Relaxed surfaces of CdZnTe2 (P-4m2)

Miller indices refer to the conventional cell with roughly a = 4.5 Å, c = 6.4 Å. A slab's termination, or an adsorbate's site, needn't be the most stable one. Unless it was free, the lattice is the bulk crystal's, which may come from another functional.

A (001) slab (4 Cd, 8 Te and 4 Zn atoms), relaxed in r2SCAN+rVV10:
16
Lattice="6.2737 0 0 0 6.2737 0 0 0 27.0728" pbc="T T F"
Cd 0 0 8.6
Te 1.839 1.839 8.805
Te 4.435 4.435 8.805
Zn 3.137 0 10.322
Zn 0 3.137 10.322
Te 4.722 1.552 11.818
Te 1.552 4.722 11.818
Cd 0 0 13.536
Cd 3.137 3.137 13.536
Te 1.552 1.552 15.255
Te 4.722 4.722 15.255
Zn 3.137 0 16.75
Zn 0 3.137 16.75
Te 4.435 1.839 18.268
Te 1.839 4.435 18.268
Cd 0 0 18.473

A (001) slab with Te6Zn2 beyond the crystal's formula (2 Cd, 10 Te and 4 Zn atoms), relaxed in r2SCAN+rVV10:
16
Lattice="6.2737 0 0 0 6.2737 0 0 0 30.5061" pbc="T T F"
Te 6.078 0 9.14
Te 1.45 1.646 10.606
Te 4.432 4.628 10.606
Zn 2.941 0 12.073
Zn 6.078 3.137 12.073
Te 4.505 1.573 13.533
Te 1.377 4.701 13.533
Cd 6.078 0 15.253
Cd 2.941 3.137 15.253
Te 1.377 1.573 16.973
Te 4.505 4.701 16.973
Zn 2.941 0 18.433
Zn 6.078 3.137 18.433
Te 4.432 1.646 19.9
Te 1.45 4.628 19.9
Te 6.078 0 21.366

A (001) slab with Cd2Te6 beyond the crystal's formula (4 Cd, 10 Te and 2 Zn atoms), relaxed in r2SCAN+rVV10:
16
Lattice="6.2737 0 0 0 6.2737 0 0 0 29.9859" pbc="T T F"
Te 6.078 3.137 8.671
Te 4.406 1.465 10.084
Te 1.476 4.809 10.084
Cd 6.078 0 11.81
Cd 2.941 3.137 11.81
Te 1.375 1.566 13.534
Te 4.507 4.707 13.534
Zn 2.941 0 14.993
Zn 6.078 3.137 14.993
Te 4.507 1.566 16.452
Te 1.375 4.707 16.452
Cd 6.078 0 18.176
Cd 2.941 3.137 18.176
Te 1.476 1.465 19.902
Te 4.406 4.809 19.902
Te 6.078 3.137 21.314
